Relaxed surfaces of Sc2SeBi (P63/mmc)

Miller indices refer to the conventional cell with roughly a = 4.0 Å, c = 13.5 Å. A slab's termination, or an adsorbate's site, needn't be the most stable one. Unless it was free, the lattice is the bulk crystal's, which may come from another functional.

A (10-10) slab (6 Bi, 12 Sc and 6 Se atoms), relaxed in r2SCAN with the first 8 atoms held:
24
Lattice="4.0237 0 0 0 13.463 0 0 0 26.5154" pbc="T T F"
Bi 2.012 3.366 12.096
Sc 2.012 8.242 12.096
Sc 2.012 11.953 12.096
Se 0 0 13.258
Se 0 6.732 13.258
Sc 2.012 1.51 14.419
Sc 2.012 5.221 14.419
Bi 2.012 10.097 14.419
Bi 2.012 10.097 7.27
Sc 0 8.421 8.71
Sc 0 11.774 8.71
Se 2.012 0.007 9.73
Se 2.012 6.725 9.73
Bi 0 10.097 11.038
Sc 0 1.379 11.069
Sc 0 5.353 11.069
Sc 0 8.11 15.447
Sc 0 12.084 15.447
Bi 0 3.366 15.478
Se 2.012 6.738 16.785
Se 2.012 13.456 16.785
Sc 0 1.689 17.806
Sc 0 5.042 17.806
Bi 2.012 3.366 19.245

A (10-11) slab (16 Bi, 32 Sc and 16 Se atoms), relaxed in r2SCAN:
64
Lattice="8.0474 0 0 2.0118 13.9067 0 0 0 28.3938" pbc="T T F"
Bi 4.063 10.246 7.496
Bi 8.008 10.246 7.493
Se 8.045 0.035 7.575
Sc 6.039 8.335 8.6
Sc 2.009 8.373 8.571
Sc 1.91 0.9 9.121
Sc 6.138 0.904 9.124
Sc 2.012 11.683 9.076
Se 4.017 6.526 9.221
Se 8.053 6.499 9.224
Sc 6.035 11.611 9.265
Sc 2.029 4.866 10.143
Sc 6.019 4.859 10.125
Bi 4.021 2.668 10.161
Bi 8.05 2.703 10.391
Se 4 12.828 10.83
Se 8.071 12.829 10.83
Bi 2.012 9.487 11.202
Bi 6.036 9.451 11.253
Sc 4.014 7.395 11.911
Sc 8.058 7.398 11.911
Sc 4.023 0.233 12.222
Sc 8.048 0.198 12.311
Se 2.01 5.691 12.642
Se 6.038 5.688 12.609
Sc 4.017 10.937 12.81
Sc 8.054 10.939 12.81
Sc 4.026 3.9 13.133
Sc 8.046 3.916 13.202
Bi 2.024 1.808 13.744
Bi 6.024 1.805 13.745
Se 2.012 12.138 14.226
Se 6.035 12.183 14.168
Bi 4.012 8.606 14.649
Bi 8.059 8.609 14.649
Sc 6.037 6.499 15.191
Sc 2.01 6.515 15.261
Sc 4.03 13.384 15.584
Sc 8.041 13.382 15.583
Se 4.026 4.723 15.752
Se 8.045 4.727 15.785
Sc 6.035 10.216 16.083
Sc 2.013 10.181 16.172
Sc 2.022 3.019 16.483
Sc 6.025 3.016 16.483
Bi 8.047 0.963 17.141
Bi 4.024 0.927 17.192
Se 4.047 11.492 17.563
Se 8.024 11.492 17.564
Bi 6.033 7.711 18.003
Bi 2.014 7.746 18.233
Sc 4.007 5.548 18.251
Sc 8.064 5.555 18.269
Sc 2.012 12.709 19.129
Se 2.018 3.888 19.173
Se 6.03 3.915 19.17
Sc 4.126 9.514 19.273
Sc 7.945 9.51 19.269
Sc 6.035 12.638 19.317
Sc 4.027 2.041 19.823
Sc 8.044 2.079 19.794
Se 6.038 10.379 20.819
Bi 1.972 0.168 20.898
Bi 6.074 0.168 20.901

A (20-21) slab (12 Bi, 24 Sc and 12 Se atoms), relaxed in r2SCAN with the first 22 atoms held:
48
Lattice="4.0237 0 0 2.0118 27.1506 0 0 0 27.6211" pbc="T T F"
Bi 2.012 15.944 11.532
Sc 2.012 0.454 11.869
Sc 2.012 20.78 12.157
Sc 2.012 4.135 12.346
Se 4.024 12.457 12.252
Sc 2.012 24.46 12.634
Bi 2.012 8.97 12.972
Se 4.024 19.133 13.115
Bi 4.024 2.145 13.259
Sc 2.012 13.806 13.597
Sc 4.024 6.981 13.885
Se 4.024 25.809 13.979
Sc 2.012 17.486 14.074
Sc 4.024 10.661 14.362
Bi 2.012 22.322 14.699
Se 2.012 5.334 14.843
Bi 4.024 15.497 14.987
Sc 4.024 0.007 15.325
Sc 4.024 20.333 15.613
Se 2.012 12.01 15.707
Sc 4.024 3.687 15.802
Sc 4.024 24.013 16.09
Bi 2.012 23.243 7.616
Sc 4.024 11.655 8.111
Se 2.012 13.187 8.728
Sc 4.024 21.398 8.828
Bi 4.024 9.138 9.229
Sc 4.024 24.727 9.248
Se 2.012 19.577 9.615
Sc 4.024 14.138 10.262
Se 2.012 26.3 10.461
Sc 2.012 7.409 10.621
Sc 2.012 11.099 10.738
Sc 4.024 18.042 10.77
Se 4.024 5.682 11.335
Bi 4.024 22.766 11.346
Bi 4.024 8.556 16.549
Bi 2.012 1.704 16.617
Se 2.012 18.709 16.656
Sc 4.024 13.495 17.037
Sc 2.012 6.485 17.199
Sc 4.024 16.885 17.472
Se 2.012 25.316 17.494
Se 4.024 4.859 18.333
Bi 2.012 15.009 18.64
Sc 4.024 26.879 18.702
Sc 2.012 3.06 19.15
Bi 4.024 1.206 20.352

A (11-28) slab (16 Bi, 32 Sc and 16 Se atoms), relaxed in r2SCAN:
64
Lattice="6.9692 0 0 0 20.9832 0 0 0 24.2008" pbc="T T F"
Bi 1.377 3.818 7.274
Bi 5.592 14.309 7.274
Se 3.456 8.953 7.55
Se 3.513 19.444 7.55
Sc 2.578 1.08 7.713
Sc 4.391 11.571 7.713
Sc 2.29 6.457 8.031
Sc 4.679 16.949 8.031
Bi 4.919 2.261 8.669
Bi 2.05 12.753 8.669
Se 0.046 7.44 8.865
Se 6.923 17.931 8.865
Sc 1.332 9.824 8.977
Sc 5.638 20.315 8.977
Sc 6.169 4.863 9.131
Sc 0.801 15.354 9.131
Sc 4.701 8.379 9.966
Sc 2.269 18.87 9.966
Bi 1.105 0.654 10.102
Sc 2.416 3.43 10.137
Bi 5.865 11.146 10.102
Sc 4.553 13.922 10.137
Se 3.708 5.841 10.167
Se 3.262 16.333 10.167
Sc 1.341 6.779 11.314
Sc 5.628 17.271 11.314
Sc 5.748 1.84 11.563
Se 0.102 4.301 11.556
Bi 2.446 9.57 11.563
Sc 1.221 12.331 11.563
Se 6.868 14.792 11.556
Bi 4.523 20.061 11.563
Se 3.383 2.794 12.645
Sc 4.706 5.255 12.638
Bi 5.931 8.017 12.638
Se 3.586 13.286 12.645
Sc 2.264 15.747 12.638
Bi 1.039 18.508 12.638
Sc 2.144 0.316 12.887
Sc 4.826 10.807 12.887
Se 6.746 1.254 14.034
Se 0.223 11.745 14.034
Sc 1.069 3.665 14.063
Bi 2.38 6.441 14.099
Sc 5.901 14.156 14.063
Bi 4.589 16.932 14.099
Sc 1.216 9.208 14.235
Sc 5.753 19.699 14.235
Sc 4.285 2.232 15.069
Sc 2.684 12.724 15.069
Sc 4.816 7.763 15.223
Sc 2.153 18.254 15.223
Se 3.531 10.147 15.336
Se 3.438 20.638 15.336
Bi 5.535 4.834 15.532
Bi 1.435 15.325 15.532
Sc 1.195 0.638 16.17
Sc 5.775 11.129 16.17
Sc 0.906 6.015 16.488
Sc 6.063 16.507 16.488
Se 6.941 8.634 16.651
Se 0.028 19.125 16.651
Bi 2.108 3.277 16.926
Bi 4.861 13.769 16.926
